Relaxed point defects in NaMgAlB26C6N20 (P3)

Each is one defect in a periodic cell, named by the atoms that it adds and removes. Nearby atoms may have rearranged, and its site needn't be the most stable one. Unless it was free, the lattice is the bulk crystal's, which may come from another functional.

One N vacancy (Al3B78C18Mg3N59Na3), relaxed in r2SCAN:
164
Lattice="-7.4319 -4.2908 0 14.8638 0 0 14.8638 8.5816 25.6483" pbc="T T T"
Al 0.975 -4.163 0.024
Mg -1.457 -2.719 0.109
Mg 3.483 -2.721 0.084
Mg 8.442 -2.716 0.096
C 0.39 -2.61 1.823
C 5.342 -2.605 1.771
B 6.948 -2.601 1.841
B 4.554 -1.157 1.814
C 2.896 -1.14 1.757
C 7.847 -1.143 1.769
C 12.807 -1.138 1.762
B 11.949 0.288 1.834
B -2.934 -2.601 1.89
B 2.006 -2.597 1.883
C 10.298 -2.598 1.902
B -0.408 -1.152 1.87
B 9.493 -1.138 1.876
B 2.026 0.271 1.895
C 5.332 0.282 1.882
B 6.994 0.276 1.907
C 10.288 0.289 1.863
C 15.236 0.287 1.877
Na 11.363 -0.898 3.941
Na 8.277 -2.443 4.03
Na 3.777 -0.017 3.997
B 9.811 -1.442 6.103
N 8.566 -0.695 6.389
N 11.036 -0.678 6.42
B 2.356 -1.401 6.541
N 3.559 -0.624 6.486
B 8.541 0.747 6.509
B 11.041 0.761 6.536
N 9.792 1.464 6.482
B 7.334 -1.366 6.649
B 4.819 -1.346 6.627
N 1.155 -0.645 6.627
N 7.292 1.485 6.647
N 12.293 1.496 6.636
B -0.1 -1.361 6.683
B 12.261 -1.366 6.694
N 6.066 -0.648 6.683
N 13.521 -0.647 6.74
B 3.351 0.844 6.727
B 6.012 0.79 6.721
B 13.571 0.788 6.737
B 16.203 0.796 6.824
N 4.722 1.502 6.783
N 14.863 1.497 6.77
B 1.108 -0.561 10.134
B 3.585 -0.561 10.131
B 6.063 -0.562 10.123
B 8.541 -0.562 10.115
B 11.016 -0.563 10.115
B 13.494 -0.562 10.128
N 3.586 0.868 10.146
N 6.063 0.868 10.12
N 8.54 0.868 10.102
N 11.017 0.868 10.097
N 13.494 0.869 10.118
N 15.971 0.868 10.146
B 4.823 1.583 10.134
B 7.301 1.583 10.12
B 9.778 1.584 10.108
B 12.256 1.584 10.115
B 14.734 1.583 10.134
B 17.211 1.583 10.134
N 7.301 3.014 10.122
N 9.779 3.014 10.113
N 12.256 3.014 10.112
N 14.733 3.014 10.118
N 17.21 3.013 10.112
N 19.688 3.014 10.121
B 3.567 0.941 13.587
B 6.044 0.941 13.586
B 8.521 0.941 13.585
B 10.999 0.941 13.585
B 13.476 0.941 13.586
B 15.953 0.941 13.587
N 4.805 1.656 13.581
N 7.283 1.656 13.58
N 9.76 1.656 13.579
N 12.237 1.656 13.579
N 14.714 1.656 13.581
N 17.192 1.656 13.582
B 7.283 3.086 13.587
B 9.76 3.086 13.586
B 12.237 3.086 13.586
B 14.714 3.086 13.585
B 17.192 3.086 13.586
B 19.669 3.086 13.586
N 8.521 3.801 13.582
N 10.999 3.801 13.581
N 13.476 3.801 13.58
N 15.953 3.801 13.579
N 18.43 3.801 13.579
N 20.908 3.801 13.581
B 4.791 1.738 17.047
B 7.268 1.738 17.047
B 9.746 1.738 17.047
B 12.223 1.738 17.047
B 14.7 1.738 17.047
B 17.177 1.738 17.048
N 7.268 3.168 17.042
N 9.746 3.168 17.042
N 12.223 3.168 17.041
N 14.7 3.168 17.041
N 17.177 3.168 17.042
N 19.655 3.168 17.042
B 8.507 3.883 17.047
B 10.984 3.883 17.047
B 13.461 3.883 17.047
B 15.939 3.883 17.047
B 18.416 3.883 17.047
B 20.893 3.883 17.047
N 10.984 5.314 17.042
N 13.461 5.314 17.041
N 15.939 5.314 17.041
N 18.416 5.314 17.041
N 20.893 5.314 17.041
N 23.371 5.314 17.042
B 7.238 3.244 20.509
B 9.716 3.244 20.513
B 12.193 3.244 20.507
B 14.67 3.244 20.513
B 17.147 3.244 20.511
B 19.625 3.244 20.514
N 8.477 3.959 20.51
N 10.954 3.959 20.503
N 13.432 3.959 20.508
N 15.909 3.959 20.503
N 18.386 3.959 20.51
N 20.863 3.959 20.503
B 10.954 5.389 20.512
B 13.431 5.389 20.511
B 15.908 5.389 20.509
B 18.386 5.39 20.51
B 20.863 5.389 20.509
B 23.34 5.389 20.513
N 12.192 6.104 20.509
N 14.67 6.105 20.499
N 17.147 6.104 20.506
N 19.624 6.105 20.497
N 22.102 6.104 20.508
N 24.579 6.105 20.505
B 9.169 4.341 24.015
B 14.13 4.342 24.015
B 19.081 4.343 24.005
B 11.652 5.822 24.015
B 16.6 5.82 23.998
B 21.559 5.823 23.996
B 14.143 7.235 23.991
B 19.1 7.236 23.982
B 24.048 7.245 24.006
C 12.452 4.38 24.118
C 17.401 4.385 24.117
C 22.357 4.382 24.115
C 10.004 5.763 24.118
C 14.956 5.765 24.093
C 19.911 5.764 24.078
C 17.453 7.242 24.072
C 22.408 7.244 24.078
C 27.364 7.243 24.079
Al 10.868 4.373 25.617
Al 20.782 4.399 25.625
